Relaxed structures: Fd-3m LaRu2(110) on Fm-3m Cu(110)

2 cells of LaRu2(110) on 9 of Cu(110), with [001] along [1-1-4]; the film is strained by −1.1% and −1.1% in the plane and +2.3% along its normal. The learned potential PET-MAD placed the film on the substrate, for up to three pairs of terminations. DFT then relaxed up to 6 Å on each side of the interface, with the rest of the substrate held and the rest of the film rigid, and the same atoms of each slab alone.

The interface (90 Cu, 20 La and 40 Ru atoms), relaxed in r2SCAN+rVV10:
150
Lattice="2.5239 7.1388 0 -10.0957 3.5694 0 0 0 38.4" pbc="T T F"
Cu -3.782 1.783 6.657
Cu -1.258 1.783 6.657
Cu -8.83 5.352 6.657
Cu -6.306 5.352 6.657
Cu -3.782 5.352 6.657
Cu -1.258 5.352 6.657
Cu 1.266 5.352 6.657
Cu -6.306 8.921 6.657
Cu -3.782 8.921 6.657
Cu -10.092 3.568 7.793
Cu -7.568 3.568 7.793
Cu -5.044 3.568 7.793
Cu -2.52 3.568 7.793
Cu 0.004 3.568 7.793
Cu -7.568 7.137 7.793
Cu -5.044 7.137 7.793
Cu -2.52 7.137 7.793
Cu 0.004 7.137 7.793
Cu -3.781 1.785 9.09
Cu -1.257 1.785 9.09
Cu -8.829 5.354 9.09
Cu -6.305 5.354 9.09
Cu -3.781 5.354 9.09
Cu -1.257 5.354 9.09
Cu 1.267 5.354 9.09
Cu -6.305 8.924 9.09
Cu -3.781 8.924 9.09
Cu -10.094 3.569 10.325
Cu -7.57 3.569 10.325
Cu -5.046 3.569 10.325
Cu -2.523 3.569 10.325
Cu 0.001 3.569 10.325
Cu -7.57 7.139 10.325
Cu -5.046 7.139 10.325
Cu -2.523 7.139 10.325
Cu 0.001 7.139 10.325
Cu -3.786 1.785 11.563
Cu -1.262 1.785 11.563
Cu -8.834 5.354 11.563
Cu -6.31 5.354 11.563
Cu -3.786 5.354 11.563
Cu -1.262 5.354 11.563
Cu 1.262 5.354 11.563
Cu -6.31 8.924 11.563
Cu -3.786 8.923 11.563
Cu -7.553 3.568 12.829
Cu -2.517 3.573 12.849
Cu 0.004 3.578 12.804
Cu -7.552 7.139 12.824
Cu -5.026 7.133 12.827
Cu -2.512 7.139 12.844
Cu 0.001 7.139 12.831
Cu -7.562 10.702 12.797
Cu -5.032 3.574 12.859
Cu -8.808 5.362 14.039
Cu -3.766 1.796 14.13
Cu -1.248 1.781 14.068
Cu -3.757 5.348 14.129
Cu -6.28 5.358 14.118
Cu -1.252 5.36 14.112
Cu 1.283 5.354 14.071
Cu -6.266 8.914 14.077
Cu -3.749 8.93 14.114
Cu -7.533 10.684 15.248
Cu -7.509 3.572 15.335
Cu 0.027 3.589 15.268
Cu -4.987 7.13 15.332
Cu 0.009 7.119 15.345
Cu -7.518 7.162 15.336
Cu -4.999 3.603 15.43
Cu -2.489 3.574 15.397
Cu -2.498 7.137 15.367
Cu -1.232 1.749 16.536
Cu -8.731 5.345 16.468
Cu 1.292 5.363 16.618
Cu -6.226 8.936 16.598
Cu -3.747 1.789 16.68
Cu -3.732 5.316 16.73
Cu -6.241 5.396 16.714
Cu -1.252 5.353 16.728
Cu -3.69 9.001 16.656
Cu -10.001 3.566 17.65
Cu 0.065 3.502 17.652
Cu 0.057 7.122 17.845
Cu -7.499 7.248 17.849
Cu -4.955 7.239 17.773
Cu -2.514 7.182 17.834
Cu -2.401 3.406 17.934
Cu -7.472 3.584 17.85
Cu -4.935 3.622 18.069
Ru -8.692 5.423 19.007
Ru -1.091 1.573 19.203
Ru -3.168 5.246 19.402
Ru -3.893 9.068 19.41
La -0.039 4.919 20.178
La -6.866 9.491 20.246
La -5.419 6.432 20.402
La -1.598 7.929 20.433
Ru -7.336 4.241 20.547
Ru -2.18 3.122 20.59
Ru -4.781 3.615 20.639
Ru 0.394 2.052 21.226
Ru -2.819 5.284 21.94
Ru 1.044 7.642 21.858
Ru -4.184 9.201 21.895
Ru -7.905 6.924 22.138
Ru 1.427 5.554 23.137
Ru -0.955 6.258 23.249
Ru -3.566 7.222 23.247
Ru -6.012 8.02 23.311
La -3.803 2.23 23.392
La -5.686 4.883 23.414
La -0.731 3.262 23.495
La -8.843 3.946 23.465
Ru -2.855 4.948 24.741
Ru -7.903 6.733 24.741
Ru 0.927 7.617 24.786
Ru -4.121 9.402 24.786
Ru 0.261 1.763 26.157
Ru -2.297 2.768 26.162
Ru -4.787 3.548 26.157
Ru -7.345 4.553 26.162
La -0.01 4.89 26.163
La -5.058 6.675 26.163
La -1.901 7.575 26.162
La -6.949 9.36 26.162
Ru -2.878 4.989 27.538
Ru -7.926 6.774 27.538
Ru 0.878 7.615 27.511
Ru -4.169 9.4 27.511
La -3.903 2.222 28.799
La -0.709 3.19 28.791
La -8.951 4.007 28.799
La -5.757 4.975 28.791
Ru 1.417 5.447 29.063
Ru -1.005 6.26 29.058
Ru -3.631 7.232 29.063
Ru -6.052 8.044 29.058
Ru -2.914 4.991 30.196
Ru -7.962 6.776 30.196
Ru 0.864 7.682 30.29
Ru -4.183 9.467 30.29
Ru 0.178 1.859 31.429
Ru -2.37 2.832 31.407
Ru -4.87 3.644 31.429
Ru -7.418 4.617 31.407
La -1.785 7.912 31.761
La -6.833 9.697 31.761
La -0.161 4.505 31.853
La -5.209 6.29 31.853

The strained slab of Fd-3m LaRu2(110) alone (20 La and 40 Ru atoms), relaxed in r2SCAN+rVV10:
60
Lattice="2.5239 7.1388 0 -10.0957 3.5694 0 0 0 25.92" pbc="T T F"
Ru -8.612 4.499 6.577
Ru -0.983 0.989 6.94
Ru -6.673 2.979 6.907
Ru -2.816 5.175 7.085
La -1.688 8.004 7.524
La 0.037 4.781 7.612
La -5.061 6.621 7.578
Ru -2.136 2.843 8.04
Ru -4.616 3.654 8.021
La -6.847 9.502 8.095
Ru 0.475 2.206 8.542
Ru -7.029 4.823 8.539
Ru 1.032 7.586 9.333
Ru -4.057 9.381 9.331
Ru -2.634 5.374 9.472
Ru -7.734 6.955 9.552
Ru -0.789 6.357 10.607
Ru -3.473 7.333 10.59
La -3.707 2.259 10.753
La -0.646 3.27 10.948
La -5.475 4.959 10.94
Ru 1.57 5.502 10.863
Ru -5.861 8.064 10.858
La -8.75 4.053 10.964
Ru -2.75 4.981 12.205
Ru -7.798 6.766 12.205
Ru 1.032 7.65 12.25
Ru -4.016 9.434 12.25
Ru 0.366 1.796 13.621
Ru -2.192 2.801 13.626
Ru -4.682 3.581 13.621
Ru -7.239 4.586 13.626
La 0.095 4.922 13.627
La -4.953 6.707 13.627
La -1.796 7.607 13.627
La -6.844 9.392 13.627
Ru -2.773 5.022 15.002
Ru -7.821 6.806 15.002
Ru 0.983 7.648 14.976
Ru -4.064 9.433 14.976
La -3.798 2.255 16.263
La -0.604 3.223 16.255
La -8.846 4.04 16.263
La -5.652 5.007 16.255
Ru 1.522 5.48 16.527
Ru -0.9 6.292 16.523
Ru -3.526 7.264 16.527
Ru -5.947 8.077 16.523
Ru -2.809 5.024 17.66
Ru -7.857 6.809 17.66
Ru -1.554 0.576 17.754
Ru -6.602 2.36 17.754
Ru 0.283 1.892 18.894
Ru -2.265 2.864 18.871
Ru -4.765 3.676 18.894
Ru -7.313 4.649 18.871
La -1.68 7.944 19.225
La -6.728 9.729 19.225
La -0.056 4.537 19.317
La -5.104 6.322 19.317

The interface (90 Cu, 20 La and 40 Ru atoms), relaxed in r2SCAN+rVV10:
150
Lattice="2.5239 7.1388 0 -10.0957 3.5694 0 0 0 40.32" pbc="T T F"
Cu -3.782 1.783 7.406
Cu -1.258 1.783 7.406
Cu -8.83 5.352 7.406
Cu -6.306 5.352 7.406
Cu -3.782 5.352 7.406
Cu -1.258 5.352 7.406
Cu 1.266 5.352 7.406
Cu -6.306 8.921 7.406
Cu -3.782 8.921 7.406
Cu -10.092 3.568 8.541
Cu -7.568 3.568 8.541
Cu -5.044 3.568 8.541
Cu -2.52 3.568 8.541
Cu 0.004 3.568 8.541
Cu -7.568 7.137 8.541
Cu -5.044 7.137 8.541
Cu -2.52 7.137 8.541
Cu 0.004 7.137 8.541
Cu -3.781 1.785 9.838
Cu -1.257 1.785 9.838
Cu -8.829 5.354 9.838
Cu -6.305 5.354 9.838
Cu -3.781 5.354 9.838
Cu -1.257 5.354 9.838
Cu 1.267 5.354 9.838
Cu -6.305 8.924 9.838
Cu -3.781 8.924 9.838
Cu -10.094 3.569 11.073
Cu -7.57 3.569 11.073
Cu -5.046 3.569 11.073
Cu -2.523 3.569 11.073
Cu 0.001 3.569 11.073
Cu -7.57 7.139 11.073
Cu -5.046 7.139 11.073
Cu -2.523 7.139 11.073
Cu 0.001 7.139 11.073
Cu -3.786 1.785 12.311
Cu -1.262 1.785 12.311
Cu -8.834 5.354 12.311
Cu -6.31 5.354 12.311
Cu -3.786 5.354 12.311
Cu -1.262 5.354 12.311
Cu 1.262 5.354 12.311
Cu -6.31 8.924 12.311
Cu -3.786 8.923 12.311
Cu -7.564 3.565 13.58
Cu -5.045 3.569 13.592
Cu -2.524 3.574 13.584
Cu -0.005 3.569 13.585
Cu -7.564 7.129 13.572
Cu -5.04 7.135 13.581
Cu -2.518 7.138 13.594
Cu -0.008 7.136 13.572
Cu -7.571 10.707 13.553
Cu -1.264 1.787 14.819
Cu 1.26 5.334 14.809
Cu -8.826 5.354 14.83
Cu -6.301 8.91 14.824
Cu -3.783 1.801 14.863
Cu -6.302 5.349 14.854
Cu -1.264 5.34 14.878
Cu -3.775 5.352 14.853
Cu -3.774 8.924 14.864
Cu -7.567 10.691 16.011
Cu -0.001 3.546 16.113
Cu -7.579 3.558 16.095
Cu -5.052 3.584 16.128
Cu -2.512 3.553 16.126
Cu -7.556 7.124 16.085
Cu -5.023 7.141 16.092
Cu -0.007 7.138 16.054
Cu -2.499 7.16 16.124
Cu -1.253 1.759 17.331
Cu -8.844 5.314 17.349
Cu 1.25 5.312 17.286
Cu -3.712 5.357 17.336
Cu -6.321 5.362 17.385
Cu -6.291 8.885 17.377
Cu -3.844 1.839 17.452
Cu -1.232 5.321 17.479
Cu -3.797 8.999 17.457
Cu -7.578 10.63 18.42
Cu -0.048 7.211 18.471
Cu 0.018 3.422 18.642
Cu -2.423 3.463 18.637
Cu -7.589 3.615 18.612
Cu -7.617 7.081 18.583
Cu -5.068 7.111 18.551
Cu -2.649 7.137 18.578
Cu -4.935 3.826 18.654
Ru 1.077 5.414 19.842
Ru -6.768 5.249 20.332
Ru -4.538 6.035 20.708
Ru -3.344 4.035 20.812
La -6.394 8.804 20.793
La -0.703 1.152 20.897
La -5.696 2.296 20.874
Ru -8.619 6.674 20.927
Ru -0.943 3.954 21.022
La -1.339 6.701 21.097
Ru -7.922 4.312 22.303
Ru 0.98 5.373 22.402
Ru -2.993 2.395 22.498
Ru -4.199 7.334 22.693
La -5.244 4.382 23.668
Ru -4.983 9.436 23.727
Ru -7.391 10.202 23.701
La -7.163 7.058 23.762
La -0.177 2.557 23.857
La -2.088 5.184 23.889
Ru 0.107 7.405 23.865
Ru -2.289 8.391 23.865
Ru -3.117 2.632 25.243
Ru -8.089 4.431 25.202
Ru 0.712 5.302 25.162
Ru -4.381 7.049 25.203
La -0.901 0.846 26.603
La -5.949 2.63 26.603
Ru -1.09 3.997 26.602
Ru -3.711 4.823 26.597
Ru -6.138 5.782 26.602
Ru -8.759 6.608 26.597
La -1.535 7.085 26.604
La -6.583 8.869 26.604
Ru -3.02 2.678 27.941
Ru -8.068 4.462 27.941
Ru 0.755 5.335 27.905
Ru -4.293 7.119 27.905
La -0.175 2.598 29.291
La -5.223 4.383 29.291
La -2.043 5.35 29.324
La -7.091 7.135 29.324
Ru 0.12 7.476 29.46
Ru -2.336 8.388 29.461
Ru -4.928 9.26 29.46
Ru -7.384 10.173 29.461
Ru -3.016 2.505 30.63
Ru -8.064 4.289 30.63
Ru 0.853 5.425 30.677
Ru -4.195 7.21 30.677
Ru -3.523 4.66 31.945
Ru -8.571 6.444 31.945
Ru -1.206 3.863 31.968
Ru -6.254 5.648 31.968
La -0.683 1.091 32.328
La -5.731 2.876 32.328
La -1.463 6.883 32.439
La -6.511 8.667 32.439
Ru 0.744 4.931 33.032
Ru -4.304 6.716 33.032

The strained slab of Fd-3m LaRu2(110) alone (20 La and 40 Ru atoms), relaxed in r2SCAN+rVV10:
60
Lattice="2.5239 7.1388 0 -10.0957 3.5694 0 0 0 26.88" pbc="T T F"
Ru 1.451 5.974 6.901
La -0.399 1.056 7.246
Ru -6.674 5.066 7.451
La -5.798 2.809 7.651
Ru -0.459 4.39 7.694
La -1.369 6.957 7.673
La -6.449 8.475 7.668
Ru -2.757 3.935 7.888
Ru -4.415 5.652 7.986
Ru -8.53 6.624 8.107
Ru -3.093 2.235 9.424
Ru -8.148 4.385 9.397
Ru -4.091 7.421 9.405
Ru 0.993 5.532 9.486
La -0.275 2.599 10.604
Ru -7.255 10.161 10.558
La -5.292 4.377 10.675
La -2.125 5.254 10.661
Ru 0.121 7.4 10.686
La -7.124 7.038 10.788
Ru -2.358 8.436 10.769
Ru -4.978 9.289 10.758
Ru -3.1 2.655 12.133
Ru -8.167 4.487 12.138
Ru 0.647 5.229 12.13
Ru -4.289 7.038 12.104
La -0.862 0.799 13.531
La -5.909 2.583 13.531
Ru -1.051 3.951 13.53
Ru -3.671 4.776 13.525
Ru -6.099 5.735 13.53
Ru -8.719 6.561 13.525
La -1.496 7.038 13.532
La -6.544 8.822 13.532
Ru 0.794 5.288 14.834
Ru -4.254 7.073 14.834
Ru -2.981 2.631 14.869
Ru -8.029 4.415 14.869
La -0.136 2.551 16.219
La -5.184 4.336 16.219
La -2.004 5.303 16.252
La -7.052 7.088 16.252
Ru 0.159 7.429 16.388
Ru -2.297 8.341 16.389
Ru -4.888 9.213 16.388
Ru -7.344 10.126 16.389
Ru -2.977 2.458 17.558
Ru -8.025 4.242 17.558
Ru 0.893 5.378 17.605
Ru -4.155 7.163 17.605
Ru -1.167 3.816 18.896
Ru -3.484 4.613 18.873
Ru -6.215 5.601 18.896
Ru -8.532 6.397 18.873
La -0.644 1.044 19.256
La -5.692 2.829 19.256
La -1.423 6.836 19.367
La -6.471 8.62 19.367
Ru 0.783 4.885 19.96
Ru -4.265 6.669 19.96

The interface (90 Cu, 20 La and 40 Ru atoms), relaxed in r2SCAN+rVV10:
150
Lattice="2.5239 7.1388 0 -10.0957 3.5694 0 0 0 38.4" pbc="T T F"
Cu -3.782 1.783 6.54
Cu -1.258 1.783 6.54
Cu -8.83 5.352 6.54
Cu -6.306 5.352 6.54
Cu -3.782 5.352 6.54
Cu -1.258 5.352 6.54
Cu 1.266 5.352 6.54
Cu -6.306 8.921 6.54
Cu -3.782 8.921 6.54
Cu -10.092 3.568 7.675
Cu -7.568 3.568 7.675
Cu -5.044 3.568 7.675
Cu -2.52 3.568 7.675
Cu 0.004 3.568 7.675
Cu -7.568 7.137 7.675
Cu -5.044 7.137 7.675
Cu -2.52 7.137 7.675
Cu 0.004 7.137 7.675
Cu -3.781 1.785 8.973
Cu -1.257 1.785 8.973
Cu -8.829 5.354 8.973
Cu -6.305 5.354 8.973
Cu -3.781 5.354 8.973
Cu -1.257 5.354 8.973
Cu 1.267 5.354 8.973
Cu -6.305 8.924 8.973
Cu -3.781 8.924 8.973
Cu -10.094 3.569 10.208
Cu -7.57 3.569 10.208
Cu -5.046 3.569 10.208
Cu -2.523 3.569 10.208
Cu 0.001 3.569 10.208
Cu -7.57 7.139 10.208
Cu -5.046 7.139 10.208
Cu -2.523 7.139 10.208
Cu 0.001 7.139 10.208
Cu -3.786 1.785 11.446
Cu -1.262 1.785 11.446
Cu -8.834 5.354 11.446
Cu -6.31 5.354 11.446
Cu -3.786 5.354 11.446
Cu -1.262 5.354 11.446
Cu 1.262 5.354 11.446
Cu -6.31 8.924 11.446
Cu -3.786 8.923 11.446
Cu -0.002 0.005 12.686
Cu -7.577 3.566 12.709
Cu -5.055 3.567 12.722
Cu -2.534 3.573 12.705
Cu -0.009 3.572 12.716
Cu -7.573 7.134 12.705
Cu -5.048 7.142 12.707
Cu -2.528 7.143 12.735
Cu -0.004 7.141 12.684
Cu -3.807 1.79 13.978
Cu -1.268 1.806 13.972
Cu -1.283 5.349 13.981
Cu 1.254 5.344 13.955
Cu -8.834 5.373 13.98
Cu -6.318 5.353 13.97
Cu -3.798 5.361 13.978
Cu -6.318 8.916 13.959
Cu -3.786 8.917 14.002
Cu -0.01 0.011 15.137
Cu -0.005 7.155 15.122
Cu -7.603 3.553 15.21
Cu -2.551 3.562 15.208
Cu -0.021 3.578 15.247
Cu -5.044 7.144 15.21
Cu -7.577 7.16 15.221
Cu -5.095 3.566 15.251
Cu -2.513 7.138 15.319
Cu -6.396 5.375 16.446
Cu -3.779 5.321 16.452
Cu -1.229 5.344 16.514
Cu 1.231 5.306 16.481
Cu -8.899 5.428 16.53
Cu -6.264 8.882 16.538
Cu -3.867 1.864 16.553
Cu -1.282 1.895 16.561
Cu -3.783 8.861 16.626
Cu 2.462 7.073 17.479
Cu -0.033 7.247 17.453
Cu -7.61 3.659 17.642
Cu -2.571 3.704 17.697
Cu -5.034 6.901 17.651
Cu -7.578 7.188 17.741
Cu -5.176 3.686 17.774
Cu -0.018 3.609 17.934
Cu -2.478 6.896 18.002
Ru -6.446 5.433 19.311
Ru -3.931 5.32 19.467
La -4.778 8.667 19.715
La -3.747 2.019 19.796
La 0.471 6.116 19.838
Ru -1.566 4.233 19.919
La -9.363 4.545 19.887
Ru -8.371 7.066 20.098
Ru -2.502 6.62 21.025
Ru -6.072 3.878 21.093
Ru -1.225 2.326 21.359
Ru -7.266 8.653 21.502
La -5.273 6.567 22.439
Ru -2.99 8.698 22.487
Ru -5.319 9.834 22.523
La -3.371 3.96 22.622
Ru 2.007 7.141 22.637
Ru -0.446 7.969 22.569
La -8.388 5.717 22.75
La -0.179 4.906 22.753
Ru -2.453 6.681 23.925
Ru -6.124 3.973 23.967
Ru -7.379 8.421 24.029
Ru -1.134 2.182 24.068
La -3.965 2.165 25.389
Ru 0.894 3.532 25.389
La -9.013 3.949 25.389
Ru -1.727 4.357 25.384
Ru -4.154 5.317 25.389
Ru -6.775 6.142 25.384
La 0.449 6.619 25.39
La -4.599 8.404 25.39
Ru -1.088 2.2 26.737
Ru -6.136 3.984 26.737
Ru -2.352 6.652 26.783
Ru -7.4 8.437 26.783
La -3.306 3.896 28.221
La -0.122 4.864 28.21
La -8.354 5.681 28.221
La -5.17 6.649 28.21
Ru 2.053 7.091 28.252
Ru -0.337 7.99 28.27
Ru -2.995 8.875 28.252
Ru -5.385 9.774 28.27
Ru -2.222 6.86 29.415
Ru -7.27 8.645 29.415
Ru -1.072 2.081 29.576
Ru -6.12 3.865 29.576
Ru 1.064 3.558 30.923
Ru -1.769 4.54 30.926
Ru -3.984 5.343 30.923
Ru -6.817 6.324 30.926
La 0.506 6.488 31.407
La -4.542 8.272 31.407
La -3.82 2.274 31.462
La -8.868 4.059 31.462
Ru -2.093 7.137 31.924
Ru -7.141 8.922 31.924
Ru -0.852 2.603 31.957
Ru -5.899 4.388 31.957

The strained slab of Fd-3m LaRu2(110) alone (20 La and 40 Ru atoms), relaxed in r2SCAN+rVV10:
60
Lattice="2.5239 7.1388 0 -10.0957 3.5694 0 0 0 25.6" pbc="T T F"
La -4.048 2.595 6.625
La -9.095 4.383 6.624
La 0.123 6.269 6.567
La -4.926 8.055 6.567
Ru 0.976 3.396 7.136
Ru -1.55 4.382 7.132
Ru -4.072 5.181 7.137
Ru -6.596 6.169 7.13
Ru -1.266 2.125 8.145
Ru -6.314 3.91 8.145
Ru -2.433 6.819 8.142
Ru -7.48 8.604 8.142
Ru 1.951 7.032 9.395
Ru -0.462 7.99 9.358
Ru -3.097 8.818 9.395
Ru -5.51 9.777 9.358
La -3.429 3.928 9.713
La -0.24 4.91 9.713
La -8.477 5.713 9.713
La -5.288 6.696 9.713
Ru -1.205 2.178 10.985
Ru -6.253 3.964 10.985
Ru -2.442 6.761 10.975
Ru -7.49 8.546 10.976
La -4.042 2.204 12.377
Ru 0.816 3.571 12.377
La -9.09 3.989 12.377
Ru -1.804 4.397 12.372
Ru -4.232 5.356 12.377
Ru -6.852 6.182 12.372
La 0.371 6.659 12.378
La -4.676 8.443 12.378
Ru -1.165 2.239 13.725
Ru -6.213 4.024 13.725
Ru -2.429 6.692 13.771
Ru -7.477 8.476 13.771
La -3.383 3.936 15.209
La -0.199 4.904 15.198
La -8.431 5.721 15.209
La -5.247 6.689 15.198
Ru 1.976 7.13 15.24
Ru -3.072 8.915 15.24
Ru -0.414 8.029 15.258
Ru -5.462 9.814 15.258
Ru -2.3 6.9 16.403
Ru -7.348 8.684 16.403
Ru -1.149 2.12 16.564
Ru -6.197 3.905 16.564
Ru 0.987 3.598 17.911
Ru -1.847 4.579 17.914
Ru -4.061 5.382 17.911
Ru -6.895 6.364 17.914
La -3.898 2.313 18.45
La -8.945 4.098 18.45
La 0.429 6.527 18.395
La -4.619 8.312 18.395
Ru -0.929 2.643 18.945
Ru -5.977 4.428 18.945
Ru -2.171 7.177 18.911
Ru -7.219 8.961 18.911
